Relaxed point defects in GeMoVBi3O12 (Cc)

Each is one defect in a periodic cell, named by the atoms that it adds and removes. Nearby atoms may have rearranged, and its site needn't be the most stable one. Unless it was free, the lattice is the bulk crystal's, which may come from another functional.

One interstitial He atom (Bi12Ge4HeMo4O48V4), relaxed in r2SCAN with the lattice free:
73
Lattice="8.2206 5.8143 -0.028 8.239 -5.8404 -0.0223 19.776 -0.0264 -9.9111" pbc="T T T"
O 26.619 0.442 -9.894
O 28.676 2.305 -9.805
Bi 25.248 -1.378 -9.546
Mo 25.091 4.224 -9.519
O 29.711 -3.496 -9.18
O 23.68 0.51 -9.235
O 20.875 -0.668 -8.931
O 22.869 -2.541 -8.671
Ge 27.547 1.426 -8.741
Bi 19.434 1.536 -8.597
O 17.853 -0.578 -8.43
O 23.917 3.418 -8.441
O 31.564 0.455 -8.163
O 25.441 -3.438 -8.069
Bi 29.869 -1.494 -7.956
V 21.834 -1.545 -7.796
O 26.385 2.404 -7.836
O 28.571 0.565 -7.589
O 25.771 -0.522 -7.409
O 19.594 3.463 -7.335
Bi 24.422 1.317 -7.078
Mo 24.279 -4.338 -7.041
O 22.829 -0.572 -6.791
O 20.68 -2.404 -6.736
O 20.052 0.606 -6.507
Ge 26.721 -1.499 -6.276
O 22.064 2.499 -6.277
Bi 18.649 -1.598 -6.113
O 23.107 -3.46 -6.041
O 17.034 0.523 -5.923
O 16.407 -2.446 -5.563
O 14.309 -0.498 -5.649
Bi 20.817 -4.434 -5.486
V 21.01 1.521 -5.394
O 17.316 3.376 -5.315
O 11.277 -0.592 -5.074
O 24.94 0.438 -4.952
O 18.798 -3.526 -4.856
Mo 15.25 -1.52 -4.551
Bi 23.555 -1.345 -4.611
O 19.833 2.454 -4.456
O 21.996 0.56 -4.364
O 19.318 -0.769 -4.006
Ge 17.686 -4.422 -3.786
Bi 17.748 1.644 -3.733
O 13.037 3.163 -3.682
O 14.086 -2.415 -3.557
O 16.25 -0.553 -3.461
O 13.504 0.443 -3.17
O 15.602 2.398 -3.167
Bi 11.763 -1.419 -2.999
O 16.546 -3.461 -2.825
He 20.274 1.049 -2.822
V 11.983 4.185 -2.832
O 10.497 0.568 -2.618
O 7.683 -0.48 -2.456
O 9.747 -2.334 -2.39
Bi 6.385 1.362 -2.082
Mo 14.407 1.524 -2.103
O 4.778 -0.679 -1.803
O 10.78 3.397 -1.779
O 10.19 -5.178 -1.451
Ge 8.607 -1.474 -1.31
Bi 8.766 4.269 -1.162
O 12.14 -3.239 -1.121
O 13.212 2.328 -1.062
O 15.393 0.533 -1.032
O 12.634 -0.532 -0.7
O 6.514 3.384 -0.656
Bi 10.906 1.396 -0.503
O 7.441 -2.459 -0.422
V 2.877 1.534 -0.294
O 9.633 -0.627 -0.151
